Ca2Mg2TaNbN6 (C2)

This crystal was derived from Ca2NbN3 (C2/c; itself a constructed crystal) by replacing 50% of the Ca by Mg in an ordered pattern, then making a 1 + 1 superlattice of Nb and Ta (001) planes (on the ordered crystal's own axes).

How was it computed?
We optimised the atoms and lattice with plane-wave HSE06 in VASP, keeping the symmetry. For comparison we relaxed it with r2SCAN (VASP) and the machine-learned potential PET-MAD-S 1.6.

Computing times, on virtual CPUs of a shared Intel Xeon server
Method | k-points | One run
HSE06 (VASP) | 2×2×2 | not given
r2SCAN (VASP) | 5×5×5 | not given
rSCAN (Quantum ESPRESSO) | 5×5×5 | 6.8 min on 12 CPUs
MS-B86bl (VASP) | 5×5×5 | not given
PBE0 (Quantum ESPRESSO) | 3×3×3 | 9.4 min on 16 CPUs
HSE06+BSE (VASP) | 5×5×5 | not given
PET-MAD-S 1.6 | n/a | under 1 s on 1 CPU
One run is the wall time to compute the 12-atom cell from scratch, at fixed geometry with those k-points, plus any analysis of its bands, orbitals and charges, which differs between methods. Semilocal runs correct the energies, forces and stresses of HSE06 (VASP) for a coarse k-mesh, and a single run's time leaves them out. The time of a method with +BSE in its name includes its semilocal bands and screening, but not the run whose gap it borrows.

The HSE06 k-mesh is coarse, which can put its gap about 0.1 eV off.

Where are the atoms?
data_Ca2Mg2TaNbN6
_symmetry_space_group_name_H-M 'C2'
_symmetry_Int_Tables_number 5
_cell_length_a 9.96
_cell_length_b 6.47
_cell_length_c 5.823
_cell_angle_alpha 90
_cell_angle_beta 117.11
_cell_angle_gamma 90
loop_
_atom_site_label
_atom_site_fract_x
_atom_site_fract_y
_atom_site_fract_z
N1 0 0.121 0.5
N2 0 0.8806 0
N3 0.1488 0.4346 0.3238
N4 0.3558 0.0624 0.1856
Mg1 0.165 0.0836 0.3357
Ca1 0.3337 0.4185 0.1745
Ta1 0 0.4162 0.5
Nb1 0 0.584 0

What does the calculation predict?
Property | Method and value
Band gap (eV) | HSE06 gives 2.35, r2SCAN gives 1.66
Formation energy (eV/atom) | HSE06 gives −1.176, r2SCAN gives −1.323, PET-MAD-S 1.6 gives −1.326
Volume per atom (Å³) | HSE06 gives 13.92, r2SCAN gives 14.01, PET-MAD-S 1.6 gives 14.00
Bulk modulus (GPa) | PET-MAD-S 1.6 gives 131

In HSE06 the gap is indirect; the valence edge is mainly N p. PBE0 typically makes a semiconductor's gap 0.5 eV too wide. The hybrid PBE0 in the program Quantum ESPRESSO disagrees on the band gap, giving 3.07 eV. Excitons were added by the Bethe-Salpeter equation (HSE06+BSE, in VASP), on r2SCAN bands moved rigidly to the gap of HSE06. The equation's k-mesh and limited bands can put its refractive index 5% off, or 10% near the absorption edge. HSE06's gap is often 1 to 3 eV too narrow in a wide-gap crystal, and about 1 eV in a thin film, which puts the excitons too low by as much, and an index up to 15% too high. In HSE06+BSE, the mean refractive index at 589 nm is 2.85.

What is known of its stability?
At 0 K, PET-MAD-S 1.6 finds no imaginary vibration at the zone centre.